Relaxed structures: Fd-3m La2Hf2O7(110) on Cc Cu2SnS3(010)

1 cell of La2Hf2O7(110) on 2 of Cu2SnS3(010), with [1-10] along [101]; the film is strained by +0.9% and +0.5% in the plane and −0.4% along its normal. The learned potential PET-MAD placed the film on the substrate, for up to three pairs of terminations. DFT then relaxed up to 6 Å on each side of the interface, with the rest of the substrate held and the rest of the film rigid, and the same atoms of each slab alone.

The interface (32 Cu, 20 Hf, 20 La, 70 O, 48 S and 16 Sn atoms), relaxed in r2SCAN+rVV10:
206
Lattice="-4.3878 6.2501 0 -8.8374 -6.2501 0 0 0 56" pbc="T T F"
S -10.974 -0.594 6.949
S -4.362 -0.594 6.949
S -8.677 -3.862 7.005
S -6.452 2.388 7.005
Sn -10.728 -2.849 7.626
Sn -4.116 -2.849 7.626
Cu -8.486 -5.966 7.681
Cu -6.261 0.284 7.681
S -7.777 -0.799 8.92
S -1.165 -0.799 8.92
Cu -9.973 -0.039 8.944
Cu -3.36 -0.039 8.944
Cu -7.728 -3.109 8.951
Cu -5.503 3.141 8.951
S -9.98 2.287 9.149
S -3.368 2.287 9.149
Sn -13.149 -0.056 10.83
Sn -6.536 -0.056 10.83
S -8.857 -3.797 10.873
Cu -11.063 -3.06 10.927
Cu -4.45 -3.06 10.927
S -10.859 -0.774 10.937
S -4.247 -0.774 10.937
S -6.633 2.453 10.873
Cu -9.942 0.071 12.833
Cu -3.33 0.071 12.833
S -7.745 -0.661 12.932
S -1.133 -0.66 12.932
S -9.742 2.352 12.871
S -3.13 2.352 12.871
Sn -7.642 -3.162 12.968
Sn -5.417 3.088 12.968
S -11.055 -0.787 14.635
S -4.442 -0.787 14.635
Cu -8.784 -6.192 14.779
Cu -10.978 -3.067 14.75
Cu -4.365 -3.067 14.75
Cu -6.559 0.058 14.779
S -8.861 -3.912 14.894
S -6.636 2.338 14.894
S -5.551 -3.786 16.597
Sn -9.836 -0.037 16.562
Sn -3.223 -0.037 16.562
S -3.326 2.465 16.597
Cu -7.748 -3.054 16.696
S -7.548 -0.773 16.658
Cu -5.523 3.196 16.696
S -5.324 5.477 16.658
Cu -8.861 -6.179 18.566
S -8.661 -3.898 18.604
Cu -6.636 0.071 18.566
S -6.436 2.352 18.604
Sn -10.948 -3.162 18.7
S -11.052 -0.66 18.665
S -4.439 -0.661 18.665
Sn -8.724 3.088 18.7
S -7.748 -0.787 20.368
S -1.136 -0.787 20.368
Cu -7.671 -3.067 20.483
Cu -9.865 0.058 20.512
Cu -3.253 0.058 20.512
Cu -5.447 3.183 20.483
S -5.554 -3.912 20.627
S -3.33 2.338 20.627
S -8.858 -3.785 22.33
Sn -13.142 -0.037 22.294
Sn -6.53 -0.037 22.294
S -6.633 2.465 22.33
Cu -11.054 -3.054 22.429
Cu -4.442 -3.054 22.429
S -10.855 -0.773 22.391
S -4.242 -0.773 22.391
Cu -9.928 0.057 24.312
Cu -3.367 0.07 24.348
S -9.744 2.327 24.299
S -3.135 2.332 24.283
Sn -7.626 -3.138 24.44
S -1.161 -0.667 24.36
S -7.738 -0.647 24.404
Sn -5.437 3.062 24.481
S -11.045 -0.786 26.102
S -4.463 -0.803 26.113
Cu -8.759 -6.131 26.151
Cu -10.975 -3.083 26.19
Cu -4.465 -3.049 26.229
S -8.864 -3.884 26.344
S -6.788 2.251 26.336
Cu -6.556 -0.019 26.411
Cu -5.268 3.379 27.543
S -3.433 2.196 27.768
S -1.026 -0.718 27.918
Sn -9.841 0.206 27.986
Cu -7.668 -3.063 28.148
S -5.464 -3.658 28.165
S -7.662 -0.783 28.258
Sn -3.498 -0.271 28.413
O -10.883 -0.356 29.61
O -8.463 -3.942 29.757
Hf -8.531 -5.99 30.131
La -10.934 -3.101 30.097
O -1.626 0.723 30.579
O -4.153 4.5 30.652
La -7.391 -2.86 31.74
O -3.667 2.058 31.722
O -9.738 -2.225 31.912
O -12.215 0.682 31.95
O -7.251 -0.464 31.968
La -9.568 0.198 31.982
O -9.728 2.457 32.001
O -6.888 4.45 31.975
Hf -2.871 0.197 32.09
Hf -5.105 3.473 32.102
O -4.332 -0.324 33.425
O -6.112 2.239 33.432
O -1.691 0.755 33.549
O -4.208 4.36 33.591
La -4.104 -2.9 33.66
Hf -6.365 0.155 33.706
Hf -12.845 0.252 33.888
La -10.561 -2.853 33.952
O -8.308 -3.992 34.198
O -6.476 -1.849 34.212
O -10.888 -0.286 34.178
O -8.307 0.722 34.188
Hf -7.36 -2.91 35.727
O -9.204 -1.853 35.724
Hf -9.578 0.237 35.744
O -5.605 0.694 35.703
O -2.988 2.524 35.734
La -5.222 3.25 35.748
O -7.397 4.098 35.696
O -4.774 5.965 35.72
La -3.042 0.18 35.77
O -10.011 2.246 35.771
O -8.317 -3.989 37.273
O -6.495 -1.859 37.276
O -10.902 -0.297 37.277
O -8.297 0.703 37.276
La -10.71 -2.923 37.614
Hf -12.906 0.201 37.615
Hf -6.295 0.202 37.615
La -8.486 3.327 37.616
O -4.29 -0.299 37.955
O -1.685 0.702 37.954
O -6.091 2.26 37.957
O -4.268 4.391 37.955
La -7.405 -2.924 39.505
O -9.603 -2.137 39.507
O -7.005 -0.299 39.505
La -9.6 0.202 39.505
Hf -2.987 0.202 39.505
O -12.196 0.702 39.506
O -3.38 2.26 39.507
O -9.595 2.539 39.506
Hf -5.178 3.327 39.506
O -6.981 4.394 39.504
O -4.289 -0.297 41.058
O -1.685 0.703 41.056
O -6.092 2.261 41.054
O -4.27 4.391 41.057
La -10.711 -2.924 41.397
Hf -12.907 0.202 41.396
Hf -6.293 0.201 41.396
La -8.485 3.327 41.395
O -8.316 -3.99 41.738
O -6.493 -1.859 41.736
O -10.903 -0.299 41.736
O -8.297 0.702 41.735
Hf -7.403 -2.923 43.287
O -9.205 -1.856 43.285
Hf -9.6 0.201 43.286
La -2.987 0.202 43.286
O -5.584 0.702 43.287
O -9.992 2.26 43.288
O -2.983 2.539 43.287
La -5.18 3.326 43.286
O -7.379 4.113 43.288
O -4.78 5.952 43.286
O -8.341 -3.985 44.81
O -6.496 -1.856 44.802
O -10.906 -0.328 44.815
O -8.294 0.706 44.805
La -10.596 -2.843 45.076
Hf -12.844 0.247 45.09
Hf -6.359 0.156 45.305
La -8.489 3.322 45.343
O -1.664 0.744 45.471
O -4.225 4.393 45.465
O -4.327 -0.289 45.651
O -6.094 2.227 45.651
Hf -2.807 0.221 46.973
O -12.212 0.695 46.982
O -9.713 2.456 47.025
Hf -5.102 3.496 46.97
O -6.889 4.46 47.017
O -9.799 -2.279 47.106
O -7.264 -0.488 47.062
La -7.413 -2.901 47.154
La -9.578 0.184 47.153
O -3.529 2.158 47.265
O -1.649 0.627 48.578
O -4.328 4.457 48.567
Hf -12.774 0.296 48.789
La -10.845 -3.022 48.912
O -8.449 -3.924 49.122
O -10.887 -0.443 49.122

The strained slab of Fd-3m La2Hf2O7(110) alone (20 Hf, 20 La and 70 O atoms), relaxed in r2SCAN+rVV10:
110
Lattice="-4.3878 6.2501 0 -8.8374 -6.2501 0 0 0 33.6" pbc="T T F"
O -8.491 -3.949 7.185
O -10.915 -0.461 7.181
La -10.858 -3.06 7.39
Hf -12.801 0.268 7.517
O -1.674 0.613 7.719
O -4.351 4.437 7.726
O -3.553 2.135 9.019
La -7.455 -2.947 9.16
O -9.811 -2.293 9.21
O -7.292 -0.516 9.22
La -9.638 0.151 9.152
O -9.736 2.433 9.235
Hf -2.815 0.217 9.339
O -12.252 0.661 9.325
Hf -5.102 3.483 9.339
O -6.891 4.454 9.289
O -4.348 -0.302 10.624
O -6.107 2.203 10.622
O -1.682 0.751 10.837
O -4.222 4.371 10.84
Hf -6.386 0.131 10.941
La -8.481 3.324 10.888
La -10.618 -2.859 11.258
Hf -12.862 0.23 11.252
O -8.322 -3.998 11.495
O -6.477 -1.872 11.486
O -10.91 -0.312 11.493
O -8.297 0.72 11.484
Hf -7.367 -2.915 13.02
O -9.215 -1.868 13.017
Hf -9.574 0.229 13.019
La -3.09 0.158 13.034
O -5.615 0.677 12.972
O -3.027 2.503 13.029
La -5.252 3.23 13.031
O -7.425 4.074 12.958
O -4.823 5.914 13.028
O -10.033 2.227 13.068
O -8.328 -4.002 14.561
O -6.506 -1.872 14.563
O -10.913 -0.31 14.565
O -8.308 0.69 14.563
La -10.721 -2.936 14.902
Hf -12.917 0.188 14.903
Hf -6.306 0.189 14.903
La -8.497 3.314 14.903
O -4.301 -0.312 15.243
O -1.695 0.689 15.242
O -6.102 2.248 15.244
O -4.279 4.378 15.243
La -7.416 -2.937 16.793
O -9.614 -2.149 16.795
O -7.016 -0.311 16.793
La -9.61 0.189 16.793
Hf -2.998 0.189 16.793
O -12.207 0.69 16.794
O -3.391 2.247 16.795
O -9.606 2.526 16.793
Hf -5.189 3.314 16.794
O -6.991 4.381 16.792
O -4.3 -0.31 18.346
O -1.695 0.69 18.344
O -6.103 2.248 18.342
O -4.281 4.378 18.345
La -10.722 -2.936 18.684
Hf -12.918 0.189 18.684
Hf -6.304 0.188 18.684
La -8.496 3.314 18.683
O -8.326 -4.003 19.025
O -6.504 -1.872 19.024
O -10.914 -0.312 19.024
O -8.308 0.689 19.023
Hf -7.414 -2.936 20.575
O -9.216 -1.869 20.573
Hf -9.61 0.189 20.574
La -2.998 0.189 20.574
O -5.594 0.69 20.575
O -10.003 2.247 20.576
O -2.994 2.526 20.574
La -5.191 3.313 20.574
O -7.389 4.101 20.576
O -4.791 5.939 20.574
O -8.352 -3.998 22.098
O -6.507 -1.869 22.09
O -10.917 -0.34 22.103
O -8.304 0.693 22.093
La -10.607 -2.856 22.364
Hf -12.854 0.234 22.377
Hf -6.369 0.143 22.593
La -8.5 3.309 22.631
O -1.675 0.731 22.759
O -4.236 4.38 22.753
O -4.337 -0.301 22.939
O -6.105 2.214 22.939
Hf -2.817 0.208 24.261
O -12.223 0.682 24.27
O -9.724 2.443 24.312
Hf -5.113 3.483 24.258
O -6.9 4.448 24.305
La -7.423 -2.914 24.442
O -9.81 -2.291 24.394
O -7.274 -0.501 24.35
La -9.589 0.171 24.44
O -3.54 2.145 24.553
O -1.659 0.614 25.865
O -4.339 4.444 25.855
Hf -12.785 0.283 26.077
La -10.856 -3.035 26.2
O -8.46 -3.937 26.41
O -10.898 -0.456 26.41

The interface (32 Cu, 20 Hf, 20 La, 70 O, 48 S and 16 Sn atoms), relaxed in r2SCAN+rVV10:
206
Lattice="-4.3878 6.2501 0 -8.8374 -6.2501 0 0 0 57.6" pbc="T T F"
S -7.597 -0.4 6.623
S -0.985 -0.4 6.623
Cu -9.453 -0.398 7.609
Cu -2.84 -0.398 7.609
Sn -8.854 -6.187 8.703
Sn -6.629 0.063 8.703
S -8.769 -3.705 8.855
S -6.544 2.545 8.855
S -10.976 -0.795 9.022
S -4.363 -0.795 9.022
Cu -10.746 -2.948 9.511
Cu -8.521 3.302 9.511
S -7.689 -0.648 10.919
S -1.076 -0.648 10.919
Cu -9.883 -0.013 10.876
Cu -3.27 -0.013 10.876
Sn -7.655 -3.153 10.982
S -9.787 2.267 10.963
S -3.174 2.267 10.963
Sn -5.431 3.097 10.982
S -11.055 -0.787 12.664
S -4.442 -0.787 12.664
Cu -8.784 -6.192 12.807
Cu -10.978 -3.067 12.778
Cu -4.365 -3.067 12.778
Cu -6.559 0.058 12.807
S -8.861 -3.912 12.922
S -6.636 2.338 12.922
S -5.551 -3.786 14.625
Sn -9.836 -0.037 14.59
Sn -3.223 -0.037 14.59
S -3.326 2.465 14.625
Cu -7.748 -3.054 14.724
S -7.548 -0.773 14.686
Cu -5.523 3.196 14.724
S -5.324 5.477 14.686
Cu -8.861 -6.179 16.594
S -8.661 -3.898 16.632
Cu -6.636 0.071 16.594
S -6.436 2.352 16.632
Sn -10.948 -3.162 16.729
S -11.052 -0.66 16.693
S -4.439 -0.661 16.693
Sn -8.724 3.088 16.729
S -7.748 -0.787 18.396
S -1.136 -0.787 18.396
Cu -7.671 -3.067 18.511
Cu -9.865 0.058 18.54
Cu -3.253 0.058 18.54
Cu -5.447 3.183 18.511
S -5.554 -3.912 18.655
S -3.33 2.338 18.655
Sn -13.142 -0.037 20.323
Sn -6.53 -0.037 20.323
S -8.858 -3.785 20.358
S -10.855 -0.773 20.419
S -4.242 -0.773 20.419
S -6.633 2.465 20.358
Cu -11.054 -3.054 20.457
Cu -4.442 -3.054 20.457
Cu -9.942 0.071 22.327
Cu -3.33 0.071 22.327
S -7.745 -0.661 22.426
S -1.133 -0.66 22.426
S -9.742 2.352 22.365
S -3.13 2.352 22.365
Sn -7.642 -3.162 22.461
Sn -5.417 3.088 22.461
S -11.055 -0.787 24.129
S -4.442 -0.787 24.129
Cu -10.978 -3.067 24.244
Cu -4.365 -3.067 24.244
Cu -8.784 -6.192 24.273
Cu -6.559 0.058 24.273
S -8.867 -3.916 24.383
S -6.647 2.334 24.387
S -5.594 -3.791 26.018
Sn -3.23 0.001 26.047
Sn -9.883 -0.055 26.098
S -3.277 2.48 26.106
S -5.369 5.391 26.094
Cu -7.77 -3.088 26.226
S -7.578 -0.8 26.157
Cu -5.471 3.101 26.195
Cu -8.635 -5.963 27.541
Cu -6.311 0.36 27.535
Sn -8.638 3.173 27.999
S -8.924 -3.839 28.072
S -11.089 -0.619 28.18
S -4.374 -0.601 28.161
S -6.336 2.456 28.207
Sn -2.415 3.148 28.405
Cu -7.267 -3.697 29.365
S -9.642 2.164 29.877
Cu -5.534 2.931 30.33
S -3.405 2.742 30.493
O -6.89 3.105 31.613
O -4.591 -0.618 31.762
La -6.913 0.11 31.963
Hf -4.471 -2.637 32.056
O -6.554 -2.332 32.318
O -9.002 1.553 32.563
O -8.539 -0.931 33.533
La -3.48 0.4 33.679
O -5.881 1.026 33.748
O -7.357 -4.781 33.843
O -1.381 -0.485 33.832
O -3.324 2.808 33.844
La -5.654 3.492 33.769
Hf -7.708 -2.779 33.938
O -3.856 -2.249 33.891
Hf -9.951 0.511 33.977
O -9.204 -3.283 35.249
O -10.965 -0.729 35.309
O -6.547 -2.199 35.396
La -8.974 -5.877 35.514
O -9.073 1.396 35.485
Hf -11.244 -2.809 35.566
Hf -4.491 -2.707 35.804
La -6.611 0.467 35.849
O -4.353 -0.689 36.086
O -2.507 1.441 36.089
O -6.927 3.001 36.075
O -4.33 4.031 36.076
O -7.89 -5.112 37.562
O -5.283 -3.243 37.61
La -7.925 -2.781 37.636
O -10.47 -2.277 37.575
O -7.863 -0.437 37.612
La -10.103 0.283 37.619
Hf -3.392 0.391 37.613
O -5.233 1.448 37.608
Hf -5.602 3.54 37.618
O -1.661 -0.709 37.654
O -4.35 -0.692 39.155
O -2.528 1.438 39.158
O -6.935 3 39.159
O -4.33 4 39.157
La -8.969 -5.877 39.498
Hf -11.165 -2.752 39.497
Hf -4.551 -2.752 39.497
La -6.743 0.374 39.496
O -9.161 -3.252 39.837
O -6.555 -2.251 39.836
O -10.961 -0.693 39.839
O -9.139 1.437 39.837
O -7.463 -4.809 41.386
Hf -7.857 -2.752 41.387
O -3.841 -2.251 41.388
O -8.25 -0.693 41.389
O -1.241 -0.414 41.388
Hf -10.049 0.374 41.388
La -3.438 0.373 41.387
O -5.636 1.16 41.389
O -3.038 2.998 41.387
La -5.632 3.499 41.387
O -9.159 -3.251 42.94
O -6.555 -2.25 42.938
O -10.963 -0.692 42.936
O -9.141 1.438 42.939
La -8.968 -5.876 43.277
Hf -11.164 -2.752 43.278
Hf -4.553 -2.752 43.278
La -6.744 0.373 43.279
O -4.348 -0.693 43.62
O -2.526 1.437 43.618
O -6.936 2.998 43.618
O -4.33 3.999 43.617
O -7.861 -5.09 45.17
O -5.263 -3.252 45.168
La -7.857 -2.751 45.168
O -10.454 -2.251 45.169
O -1.637 -0.693 45.17
O -7.853 -0.414 45.169
La -10.051 0.373 45.168
Hf -3.436 0.374 45.169
O -5.238 1.441 45.167
Hf -5.633 3.498 45.168
O -4.374 -0.688 46.692
O -2.529 1.441 46.685
O -6.939 2.969 46.697
O -4.327 4.003 46.687
Hf -4.489 -2.706 46.971
La -6.629 0.454 46.958
La -8.972 -5.881 47.225
Hf -11.229 -2.797 47.187
O -9.095 1.44 47.347
O -6.535 -2.209 47.353
O -9.197 -3.242 47.533
O -10.964 -0.726 47.533
O -7.372 -4.743 48.899
Hf -7.677 -2.732 48.855
O -3.857 -2.258 48.864
O -1.359 -0.497 48.907
Hf -9.972 0.543 48.852
O -3.296 2.809 48.944
La -3.446 0.396 49.036
O -5.832 1.018 48.988
La -5.611 3.481 49.035
O -8.4 -0.795 49.147
O -9.199 1.504 50.449
O -6.519 -2.326 50.46
Hf -4.419 -2.658 50.671
La -6.878 0.275 50.794
O -4.482 -0.627 51.004
O -6.92 2.854 51.004
